Relaxed structures from a DFT study of the reaction N-SiH2I* + N → N-SiHI* + NH (hydrogen abstraction by a radical; following N-H* + SiH2I2 → N-SiH2I* + HI; the grafted Si is bonded to one NH of the surface) on β-Si3N4(0001) with 6.0 NH2 and 6.0 NH per nm²

They can include metastable forms, forms that only their symmetry keeps from distorting, and reference structures, such as a clean host or a free molecule. Many lattices were held, and may come from another functional. Learned potentials proposed many of the starting structures, and made any amorphous part.

A slab (46 H, 1 I, 70 N and 46 Si atoms, net moment 3 μB), relaxed in r2SCAN+rVV10 with the first 60 atoms held:
163
Lattice="13.1581 0 0 -6.5791 11.3953 0 0 0 25" pbc="T T F"
H 10.907 0.976 6
H 6.859 1.361 6
H 1.971 1.461 6
H 4.328 4.775 6
H 0.28 5.159 6
H 8.55 5.26 6
H -2.251 8.573 6
H 6.859 8.958 6
H 1.971 9.058 6
H 4.546 1.866 6.36
H -0.657 2.727 6.36
H 9.268 3.005 6.359
H -2.033 5.664 6.36
H 5.922 6.525 6.36
H 2.69 6.803 6.359
H 4.546 9.463 6.36
H -0.657 10.323 6.36
H -3.89 10.602 6.359
N 8.772 0 7.197
Si 10.487 0.212 7.197
Si 7.731 1.378 7.197
Si 1.52 2.207 7.197
N -0.203 2.392 7.197
N 4.609 2.426 7.197
N 8.752 2.779 7.197
N 2.193 3.798 7.197
Si 3.908 4.011 7.197
Si 1.152 5.177 7.197
Si 8.099 6.006 7.197
N -1.97 6.225 7.197
N 6.376 6.19 7.197
N 2.173 6.577 7.197
N -4.386 7.597 7.197
Si -2.672 7.809 7.197
Si 7.731 8.975 7.197
Si 1.52 9.804 7.197
N -0.203 9.989 7.197
N 4.609 10.023 7.197
N -4.406 10.375 7.197
N 4.386 0 8.649
N 10.985 1.02 8.649
N 1.97 1.372 8.649
N 6.782 1.406 8.649
Si 5.059 1.591 8.649
Si -1.152 2.42 8.649
Si 9.251 3.586 8.649
N -2.193 3.798 8.649
N 4.406 4.818 8.649
N 0.203 5.205 8.649
N 8.549 5.171 8.649
Si -1.52 5.39 8.649
Si 5.427 6.218 8.649
Si 2.672 7.384 8.649
N 4.386 7.597 8.649
N -2.173 8.617 8.649
N 1.97 8.969 8.649
N 6.782 9.003 8.649
Si 5.059 9.188 8.649
Si -1.152 10.017 8.649
Si -3.908 11.183 8.649
Si 10.492 0.201 10.102
Si 7.737 1.39 10.104
Si 1.505 2.207 10.103
N -0.22 2.391 10.094
N 4.619 2.413 10.095
N 8.76 2.791 10.093
N 2.192 3.798 10.132
Si 3.914 3.998 10.102
Si 1.158 5.188 10.102
Si 8.086 6.007 10.102
N -1.962 6.212 10.094
N 6.361 6.19 10.094
N 2.182 6.59 10.094
N -4.386 7.598 10.13
Si -2.665 7.798 10.103
Si 7.739 8.988 10.101
Si 1.504 9.804 10.101
N -0.22 9.988 10.095
N 4.616 10.01 10.095
N -4.4 10.39 10.094
N 2.192 11.393 10.135
N 4.384 0.001 11.644
N 10.989 1.002 11.556
N 1.95 1.376 11.557
N 6.797 1.419 11.558
Si 5.078 1.586 11.557
Si -1.164 2.409 11.556
Si 9.245 3.601 11.555
N -2.194 3.799 11.645
N 4.41 4.803 11.555
N 0.215 5.224 11.556
N 8.531 5.174 11.554
Si -1.507 5.387 11.556
Si 5.42 6.206 11.555
Si 2.673 7.398 11.551
N 4.389 7.599 11.649
N -2.168 8.599 11.556
N 1.949 8.969 11.558
N 6.795 9.017 11.555
Si 5.078 9.187 11.554
Si -1.167 10.006 11.555
Si -3.914 11.199 11.557
N -0.156 2.427 12.935
N 4.562 2.452 12.935
N 8.753 2.725 12.934
N 6.423 6.218 12.937
N -2.017 6.252 12.937
N 2.194 6.512 12.94
N -0.161 10.023 12.936
N 4.56 10.057 12.933
N -4.406 10.322 12.938
Si 10.475 0.236 13.024
Si 7.717 1.37 13.03
Si 1.537 2.208 13.021
Si 3.899 4.021 13.016
Si 1.142 5.155 13.018
Si 8.119 6.005 13.02
Si -2.681 7.825 13.023
Si 7.726 8.958 13.017
Si 1.528 9.821 13.008
N 8.77 0.001 13.198
N 2.194 3.798 13.18
N 8.771 7.595 13.179
H 4.151 1.818 13.622
H 9.506 2.688 13.623
H -0.495 3.106 13.618
H -2.434 5.619 13.622
H 2.992 6.389 13.572
H 6.085 6.899 13.618
H 4.205 9.416 13.639
H -3.645 10.271 13.619
H -0.508 10.691 13.626
H 1.836 7.896 14.208
N 10.918 1.15 14.415
N 6.719 1.304 14.424
N 2.099 1.376 14.425
N 4.333 4.938 14.416
N 0.145 5.103 14.424
N 8.68 5.173 14.424
N -2.254 8.731 14.425
N 2.003 8.893 14.397
N 6.716 8.89 14.421
H 5.314 5.146 14.549
H 1.795 0.42 14.557
H 11.893 1.375 14.554
H 6.043 2.035 14.588
H 8.364 4.224 14.57
H -0.526 5.848 14.552
H -1.282 8.948 14.596
H 6.088 9.669 14.57
H 10.464 0.882 15.277
H 7.125 0.953 15.28
H 2.041 1.905 15.285
H 3.901 4.625 15.275
H 0.637 4.896 15.284
H 8.645 5.712 15.279
H -2.713 8.444 15.279
H 7.208 8.656 15.275
Si 2.256 9.299 16.012
H 3.153 10.464 16.164
N 5.917 10.976 16.737
H 2.769 8.131 16.76
I 0.204 9.976 17.26

A slab (46 H, 1 I, 70 N and 46 Si atoms, net moment 3 μB), relaxed in r2SCAN+rVV10 with the first 60 atoms held:
163
Lattice="13.1581 0 0 -6.5791 11.3953 0 0 0 25" pbc="T T F"
H 10.907 0.976 6
H 6.859 1.361 6
H 1.971 1.461 6
H 4.328 4.775 6
H 0.28 5.159 6
H 8.55 5.26 6
H -2.251 8.573 6
H 6.859 8.958 6
H 1.971 9.058 6
H 4.546 1.866 6.36
H -0.657 2.727 6.36
H 9.268 3.005 6.359
H -2.033 5.664 6.36
H 5.922 6.525 6.36
H 2.69 6.803 6.359
H 4.546 9.463 6.36
H -0.657 10.323 6.36
H -3.89 10.602 6.359
N 8.772 0 7.197
Si 10.487 0.212 7.197
Si 7.731 1.378 7.197
Si 1.52 2.207 7.197
N -0.203 2.392 7.197
N 4.609 2.426 7.197
N 8.752 2.779 7.197
N 2.193 3.798 7.197
Si 3.908 4.011 7.197
Si 1.152 5.177 7.197
Si 8.099 6.006 7.197
N -1.97 6.225 7.197
N 6.376 6.19 7.197
N 2.173 6.577 7.197
N -4.386 7.597 7.197
Si -2.672 7.809 7.197
Si 7.731 8.975 7.197
Si 1.52 9.804 7.197
N -0.203 9.989 7.197
N 4.609 10.023 7.197
N -4.406 10.375 7.197
N 4.386 0 8.649
N 10.985 1.02 8.649
N 1.97 1.372 8.649
N 6.782 1.406 8.649
Si 5.059 1.591 8.649
Si -1.152 2.42 8.649
Si 9.251 3.586 8.649
N -2.193 3.798 8.649
N 4.406 4.818 8.649
N 0.203 5.205 8.649
N 8.549 5.171 8.649
Si -1.52 5.39 8.649
Si 5.427 6.218 8.649
Si 2.672 7.384 8.649
N 4.386 7.597 8.649
N -2.173 8.617 8.649
N 1.97 8.969 8.649
N 6.782 9.003 8.649
Si 5.059 9.188 8.649
Si -1.152 10.017 8.649
Si -3.908 11.183 8.649
Si 10.491 0.202 10.103
Si 7.737 1.391 10.103
Si 1.504 2.207 10.103
N -0.221 2.39 10.096
N 4.618 2.414 10.094
N 8.76 2.791 10.093
N 2.192 3.798 10.133
Si 3.913 3.998 10.101
Si 1.158 5.188 10.102
Si 8.087 6.007 10.102
N -1.961 6.211 10.095
N 6.361 6.19 10.094
N 2.183 6.59 10.094
N -4.384 7.597 10.13
Si -2.663 7.797 10.103
Si 7.741 8.987 10.1
Si 1.503 9.803 10.101
N -0.22 9.987 10.095
N 4.617 10.011 10.095
N -4.4 10.39 10.094
N 2.191 11.393 10.136
N 4.383 0.001 11.643
N 10.983 1.003 11.557
N 1.949 1.377 11.557
N 6.796 1.42 11.556
Si 5.077 1.586 11.555
Si -1.165 2.407 11.558
Si 9.246 3.602 11.553
N -2.193 3.799 11.646
N 4.409 4.803 11.555
N 0.216 5.224 11.557
N 8.532 5.175 11.554
Si -1.506 5.386 11.557
Si 5.421 6.206 11.555
Si 2.675 7.399 11.55
N -2.167 8.599 11.558
N 1.947 8.968 11.559
N 6.798 9.012 11.553
Si 5.082 9.187 11.552
Si -1.169 10.007 11.555
Si -3.915 11.2 11.557
N 4.391 7.6 11.65
N -0.16 2.416 12.939
N 4.559 2.45 12.934
N 8.75 2.725 12.932
N 6.425 6.219 12.937
N -2.016 6.252 12.937
N 2.2 6.51 12.943
N -0.162 10.027 12.936
N 4.573 10.065 12.929
N -4.408 10.323 12.936
Si 10.474 0.236 13.027
Si 7.715 1.37 13.028
Si 1.534 2.204 13.024
Si 3.897 4.018 13.014
Si 1.141 5.154 13.02
Si 8.121 6.005 13.02
Si -2.678 7.826 13.026
Si 7.729 8.957 13.015
Si 1.526 9.822 13.008
N 8.769 0.001 13.198
N 2.192 3.796 13.178
N -4.384 7.595 13.181
H 4.145 1.816 13.62
H 9.499 2.701 13.625
H -0.507 3.08 13.631
H -2.428 5.618 13.624
H 3.008 6.364 13.56
H 6.085 6.896 13.62
H -3.657 10.29 13.628
H -0.508 10.7 13.623
H 4.281 9.428 13.663
H 1.897 7.871 14.155
N 10.899 1.131 14.435
N 6.714 1.307 14.418
N 2.098 1.378 14.43
N 4.331 4.938 14.412
N 0.144 5.103 14.425
N 8.678 5.172 14.425
N -2.242 8.727 14.428
N 1.98 8.876 14.391
N 6.721 8.894 14.425
H 5.312 5.144 14.546
H 1.759 0.437 14.584
H 11.865 1.344 14.64
H 6.037 2.039 14.577
H 8.352 4.227 14.574
H -0.522 5.853 14.555
H -1.267 8.939 14.591
H 6.157 9.719 14.592
H 10.355 0.949 15.267
H 7.121 0.959 15.276
H 2.031 1.92 15.283
H 3.897 4.628 15.272
H 0.635 4.893 15.284
H 8.647 5.713 15.279
H -2.703 8.449 15.284
H 7.239 8.663 15.265
Si 2.452 9.215 15.972
H 4.896 10.542 16.525
N 5.819 11.035 16.594
H 2.735 7.929 16.672
I 0.752 10.368 17.387

A slab (45 H, 1 I, 69 N and 46 Si atoms, net moment 1 μB), relaxed in r2SCAN+rVV10 with the first 60 atoms held:
161
Lattice="13.1581 0 0 -6.5791 11.3953 0 0 0 25" pbc="T T F"
H 10.907 0.976 6
H 6.859 1.361 6
H 1.971 1.461 6
H 4.328 4.775 6
H 0.28 5.159 6
H 8.55 5.26 6
H -2.251 8.573 6
H 6.859 8.958 6
H 1.971 9.058 6
H 4.546 1.866 6.36
H -0.657 2.727 6.36
H 9.268 3.005 6.359
H -2.033 5.664 6.36
H 5.922 6.525 6.36
H 2.69 6.803 6.359
H 4.546 9.463 6.36
H -0.657 10.323 6.36
H -3.89 10.602 6.359
N 8.772 0 7.197
Si 10.487 0.212 7.197
Si 7.731 1.378 7.197
Si 1.52 2.207 7.197
N -0.203 2.392 7.197
N 4.609 2.426 7.197
N 8.752 2.779 7.197
N 2.193 3.798 7.197
Si 3.908 4.011 7.197
Si 1.152 5.177 7.197
Si 8.099 6.006 7.197
N -1.97 6.225 7.197
N 6.376 6.19 7.197
N 2.173 6.577 7.197
N -4.386 7.597 7.197
Si -2.672 7.809 7.197
Si 7.731 8.975 7.197
Si 1.52 9.804 7.197
N -0.203 9.989 7.197
N 4.609 10.023 7.197
N -4.406 10.375 7.197
N 4.386 0 8.649
N 10.985 1.02 8.649
N 1.97 1.372 8.649
N 6.782 1.406 8.649
Si 5.059 1.591 8.649
Si -1.152 2.42 8.649
Si 9.251 3.586 8.649
N -2.193 3.798 8.649
N 4.406 4.818 8.649
N 0.203 5.205 8.649
N 8.549 5.171 8.649
Si -1.52 5.39 8.649
Si 5.427 6.218 8.649
Si 2.672 7.384 8.649
N 4.386 7.597 8.649
N -2.173 8.617 8.649
N 1.97 8.969 8.649
N 6.782 9.003 8.649
Si 5.059 9.188 8.649
Si -1.152 10.017 8.649
Si -3.908 11.183 8.649
Si 10.491 0.203 10.102
Si 7.737 1.39 10.103
Si 1.504 2.207 10.102
N -0.22 2.391 10.095
N 4.619 2.414 10.095
N 8.759 2.792 10.094
N 2.192 3.799 10.132
Si 3.914 3.998 10.101
Si 1.158 5.189 10.102
Si 8.086 6.006 10.102
N -1.961 6.212 10.094
N 6.361 6.19 10.094
N 2.182 6.591 10.095
N -4.384 7.596 10.13
Si -2.664 7.798 10.103
Si 7.741 8.986 10.1
Si 1.504 9.803 10.101
N -0.22 9.987 10.095
N 4.617 10.012 10.093
N -4.4 10.39 10.095
N 2.192 11.393 10.134
Si 5.081 9.186 11.548
N 4.383 0.001 11.646
N 10.983 1.007 11.555
N 1.949 1.376 11.556
N 6.797 1.418 11.556
Si 5.078 1.586 11.556
Si -1.165 2.409 11.556
Si 9.245 3.6 11.557
N -2.194 3.8 11.646
N 4.409 4.804 11.554
N 0.214 5.224 11.556
N 8.53 5.174 11.556
Si -1.507 5.387 11.556
Si 5.419 6.206 11.555
Si 2.672 7.4 11.552
N -2.17 8.6 11.557
N 1.948 8.97 11.559
N 6.798 9.01 11.553
Si -1.168 10.007 11.555
Si -3.915 11.2 11.557
N 4.389 7.599 11.651
N -0.158 2.423 12.936
N 4.561 2.452 12.935
N 8.753 2.722 12.936
N 6.423 6.218 12.937
N -2.02 6.252 12.937
N 2.192 6.512 12.94
N -0.162 10.025 12.935
N 4.58 10.069 12.92
N -4.409 10.324 12.939
Si 10.479 0.238 13.026
Si 7.717 1.366 13.029
Si 1.535 2.208 13.02
Si 3.897 4.021 13.015
Si 1.141 5.156 13.018
Si 8.118 6.005 13.021
Si -2.682 7.826 13.024
Si 7.724 8.96 13.018
Si 1.526 9.823 13.01
N 2.193 3.798 13.18
N 8.77 7.597 13.186
N 2.195 11.394 13.195
H 4.15 1.819 13.622
H 9.505 2.684 13.626
H -0.501 3.097 13.622
H -2.437 5.618 13.62
H 2.989 6.388 13.573
H 6.078 6.892 13.621
H -3.65 10.276 13.621
H -0.503 10.7 13.622
H 4.337 9.44 13.679
H 1.805 7.892 14.224
N 10.917 1.132 14.431
N 6.711 1.293 14.417
N 2.099 1.379 14.425
N 4.333 4.939 14.415
N 0.143 5.103 14.423
N 8.678 5.173 14.425
N -2.243 8.728 14.427
N 1.949 8.893 14.416
N 6.721 8.9 14.432
H 5.316 5.135 14.55
H -0.53 5.847 14.548
H 1.795 0.425 14.56
H 11.894 1.349 14.569
H 6.044 2.034 14.573
H 8.37 4.221 14.568
H -1.266 8.939 14.579
H 6.146 9.708 14.633
H 10.47 0.832 15.289
H 7.156 0.988 15.274
H 2.042 1.912 15.283
H 3.901 4.62 15.274
H 0.636 4.902 15.284
H 8.646 5.708 15.283
H -2.691 8.428 15.283
H 7.22 8.609 15.264
Si 2.747 9.238 15.865
H 2.903 7.96 16.621
I 1.563 10.793 17.425

A slab (45 H, 1 I, 69 N and 46 Si atoms, net moment 1 μB), relaxed in r2SCAN+rVV10 with the first 60 atoms held:
161
Lattice="13.1581 0 0 -6.5791 11.3953 0 0 0 25" pbc="T T F"
H 10.907 0.976 6
H 6.859 1.361 6
H 1.971 1.461 6
H 4.328 4.775 6
H 0.28 5.159 6
H 8.55 5.26 6
H -2.251 8.573 6
H 6.859 8.958 6
H 1.971 9.058 6
H 4.546 1.866 6.36
H -0.657 2.727 6.36
H 9.268 3.005 6.359
H -2.033 5.664 6.36
H 5.922 6.525 6.36
H 2.69 6.803 6.359
H 4.546 9.463 6.36
H -0.657 10.323 6.36
H -3.89 10.602 6.359
N 8.772 0 7.197
Si 10.487 0.212 7.197
Si 7.731 1.378 7.197
Si 1.52 2.207 7.197
N -0.203 2.392 7.197
N 4.609 2.426 7.197
N 8.752 2.779 7.197
N 2.193 3.798 7.197
Si 3.908 4.011 7.197
Si 1.152 5.177 7.197
Si 8.099 6.006 7.197
N -1.97 6.225 7.197
N 6.376 6.19 7.197
N 2.173 6.577 7.197
N -4.386 7.597 7.197
Si -2.672 7.809 7.197
Si 7.731 8.975 7.197
Si 1.52 9.804 7.197
N -0.203 9.989 7.197
N 4.609 10.023 7.197
N -4.406 10.375 7.197
N 4.386 0 8.649
N 10.985 1.02 8.649
N 1.97 1.372 8.649
N 6.782 1.406 8.649
Si 5.059 1.591 8.649
Si -1.152 2.42 8.649
Si 9.251 3.586 8.649
N -2.193 3.798 8.649
N 4.406 4.818 8.649
N 0.203 5.205 8.649
N 8.549 5.171 8.649
Si -1.52 5.39 8.649
Si 5.427 6.218 8.649
Si 2.672 7.384 8.649
N 4.386 7.597 8.649
N -2.173 8.617 8.649
N 1.97 8.969 8.649
N 6.782 9.003 8.649
Si 5.059 9.188 8.649
Si -1.152 10.017 8.649
Si -3.908 11.183 8.649
N 8.772 -0.001 10.137
Si 10.494 0.201 10.103
Si 7.738 1.391 10.104
Si 1.505 2.208 10.102
N -0.22 2.391 10.095
N 4.62 2.414 10.095
N 8.76 2.792 10.095
N 2.193 3.799 10.131
Si 3.914 3.998 10.102
Si 1.158 5.188 10.102
Si 8.086 6.007 10.102
N -1.962 6.212 10.094
N 6.361 6.19 10.094
N 2.182 6.59 10.094
N -4.386 7.597 10.132
Si -2.665 7.797 10.102
Si 7.739 8.988 10.102
Si 1.504 9.805 10.098
N -0.219 9.989 10.093
N 4.617 10.01 10.095
N -4.399 10.39 10.095
N 4.384 0.003 11.645
N 10.99 1.002 11.558
N 1.951 1.378 11.556
N 6.798 1.417 11.56
Si 5.077 1.588 11.558
Si -1.162 2.41 11.558
Si 9.245 3.602 11.557
N -2.194 3.799 11.647
N 4.411 4.802 11.555
N 0.215 5.223 11.557
N 8.531 5.175 11.556
Si -1.506 5.386 11.556
Si 5.419 6.204 11.556
Si 2.674 7.397 11.551
N 4.389 7.597 11.647
N -2.168 8.6 11.556
N 1.951 8.97 11.552
N 6.797 9.018 11.556
Si 5.079 9.184 11.553
Si -1.169 10.008 11.551
Si -3.914 11.201 11.557
N -0.154 2.429 12.936
N 4.569 2.454 12.939
N 8.754 2.724 12.937
N 6.425 6.22 12.936
N -2.02 6.252 12.936
N 2.19 6.517 12.94
N -0.159 10.028 12.928
N 4.56 10.053 12.932
N -4.405 10.324 12.938
Si 10.481 0.234 13.027
Si 7.72 1.368 13.029
Si 1.54 2.212 13.02
Si 3.903 4.024 13.021
Si 1.144 5.157 13.019
Si 8.118 6.008 13.021
Si -2.682 7.826 13.021
Si 7.724 8.962 13.021
Si 1.529 9.823 12.996
N 8.774 -0.001 13.203
N 2.197 3.801 13.178
N -4.387 7.599 13.184
H 4.15 1.822 13.624
H 9.509 2.685 13.624
H -0.49 3.111 13.619
H -2.438 5.619 13.62
H 2.979 6.411 13.584
H 6.079 6.893 13.621
H -3.647 10.279 13.621
H -0.501 10.703 13.615
H 4.236 9.413 13.653
H 1.759 7.903 14.24
N 10.925 1.145 14.419
N 6.723 1.288 14.431
N 2.107 1.382 14.423
N 4.331 4.942 14.414
N 0.146 5.104 14.425
N 8.68 5.175 14.424
N -2.239 8.73 14.423
N 1.979 8.894 14.395
N 6.72 8.898 14.428
H 11.903 1.373 14.537
H -0.531 5.848 14.534
H 1.799 0.429 14.563
H 6.051 2.026 14.59
H 8.366 4.225 14.565
H 5.303 5.161 14.581
H -1.26 8.938 14.563
H 6.1 9.679 14.596
H 10.509 0.832 15.286
H 7.187 1.007 15.285
H 2.059 1.918 15.28
H 3.838 4.723 15.269
H 0.655 4.954 15.287
H 8.636 5.711 15.282
H -2.675 8.421 15.282
H 7.205 8.634 15.276
Si 2.197 9.391 16.003
H 3.42 10.25 16.143
I 2.613 7.358 17.365

A slab (45 H, 1 I, 69 N and 46 Si atoms, net moment 1 μB), relaxed in r2SCAN+rVV10 with the first 60 atoms held:
161
Lattice="13.1581 0 0 -6.5791 11.3953 0 0 0 25" pbc="T T F"
H 10.907 0.976 6
H 6.859 1.361 6
H 1.971 1.461 6
H 4.328 4.775 6
H 0.28 5.159 6
H 8.55 5.26 6
H -2.251 8.573 6
H 6.859 8.958 6
H 1.971 9.058 6
H 4.546 1.866 6.36
H -0.657 2.727 6.36
H 9.268 3.005 6.359
H -2.033 5.664 6.36
H 5.922 6.525 6.36
H 2.69 6.803 6.359
H 4.546 9.463 6.36
H -0.657 10.323 6.36
H -3.89 10.602 6.359
N 8.772 0 7.197
Si 10.487 0.212 7.197
Si 7.731 1.378 7.197
Si 1.52 2.207 7.197
N -0.203 2.392 7.197
N 4.609 2.426 7.197
N 8.752 2.779 7.197
N 2.193 3.798 7.197
Si 3.908 4.011 7.197
Si 1.152 5.177 7.197
Si 8.099 6.006 7.197
N -1.97 6.225 7.197
N 6.376 6.19 7.197
N 2.173 6.577 7.197
N -4.386 7.597 7.197
Si -2.672 7.809 7.197
Si 7.731 8.975 7.197
Si 1.52 9.804 7.197
N -0.203 9.989 7.197
N 4.609 10.023 7.197
N -4.406 10.375 7.197
N 4.386 0 8.649
N 10.985 1.02 8.649
N 1.97 1.372 8.649
N 6.782 1.406 8.649
Si 5.059 1.591 8.649
Si -1.152 2.42 8.649
Si 9.251 3.586 8.649
N -2.193 3.798 8.649
N 4.406 4.818 8.649
N 0.203 5.205 8.649
N 8.549 5.171 8.649
Si -1.52 5.39 8.649
Si 5.427 6.218 8.649
Si 2.672 7.384 8.649
N 4.386 7.597 8.649
N -2.173 8.617 8.649
N 1.97 8.969 8.649
N 6.782 9.003 8.649
Si 5.059 9.188 8.649
Si -1.152 10.017 8.649
Si -3.908 11.183 8.649
Si 10.492 0.202 10.103
Si 7.738 1.391 10.103
Si 1.504 2.207 10.102
N -0.221 2.391 10.096
N 4.618 2.413 10.094
N 8.761 2.791 10.094
N 2.192 3.798 10.131
Si 3.913 3.998 10.101
Si 1.158 5.188 10.102
Si 8.087 6.007 10.102
N -1.961 6.212 10.094
N 6.361 6.19 10.093
N 2.183 6.589 10.094
N -4.385 7.597 10.13
Si -2.664 7.798 10.103
Si 7.74 8.987 10.101
Si 1.503 9.803 10.101
N -0.22 9.988 10.095
N 4.617 10.011 10.094
N -4.4 10.39 10.094
N 2.192 11.393 10.136
N 4.384 0.001 11.643
N 10.986 1.003 11.558
N 1.949 1.376 11.557
N 6.797 1.42 11.556
Si 5.078 1.586 11.555
Si -1.165 2.408 11.558
Si 9.247 3.601 11.555
N -2.192 3.799 11.645
N 4.41 4.803 11.554
N 0.216 5.226 11.558
N 8.532 5.175 11.555
Si -1.506 5.387 11.557
Si 5.42 6.205 11.554
Si 2.674 7.399 11.55
N 4.39 7.598 11.647
N -2.168 8.599 11.558
N 1.946 8.967 11.558
N 6.798 9.015 11.554
Si 5.081 9.186 11.551
Si -1.168 10.007 11.555
Si -3.914 11.2 11.556
N -0.159 2.422 12.938
N 4.56 2.451 12.934
N 8.756 2.723 12.934
N 6.424 6.219 12.936
N -2.019 6.252 12.937
N 2.201 6.512 12.944
N -0.163 10.026 12.937
N 4.565 10.058 12.927
N -4.405 10.323 12.938
Si 10.475 0.233 13.026
Si 7.718 1.37 13.028
Si 1.536 2.209 13.021
Si 3.898 4.019 13.014
Si 1.143 5.158 13.02
Si 8.12 6.006 13.02
Si -2.68 7.826 13.025
Si 7.725 8.96 13.019
Si 1.525 9.821 13.007
N 8.769 -0.001 13.197
N 2.193 3.799 13.179
N -4.387 7.597 13.183
H 4.147 1.817 13.62
H 9.505 2.687 13.626
H -0.501 3.096 13.625
H -2.434 5.618 13.622
H 3.007 6.369 13.562
H 6.084 6.899 13.617
H 4.246 9.419 13.648
H -3.645 10.273 13.619
H -0.505 10.703 13.622
H 1.908 7.884 14.195
N 10.913 1.126 14.434
N 6.714 1.307 14.417
N 2.103 1.379 14.424
N 4.334 4.938 14.413
N 0.145 5.106 14.424
N 8.678 5.173 14.425
N -2.245 8.73 14.428
N 1.991 8.891 14.398
N 6.719 8.896 14.427
H 5.315 5.144 14.545
H -0.526 5.853 14.548
H 1.803 0.423 14.558
H 11.89 1.337 14.578
H 6.041 2.042 14.574
H 8.365 4.223 14.569
H -1.27 8.947 14.585
H 6.113 9.689 14.598
H 10.463 0.817 15.287
H 7.129 0.971 15.277
H 2.047 1.91 15.283
H 3.903 4.623 15.273
H 0.639 4.909 15.285
H 8.643 5.71 15.281
H -2.695 8.437 15.285
H 7.217 8.64 15.271
Si 2.424 9.317 15.972
H 2.825 8.081 16.703
I 0.591 10.306 17.357
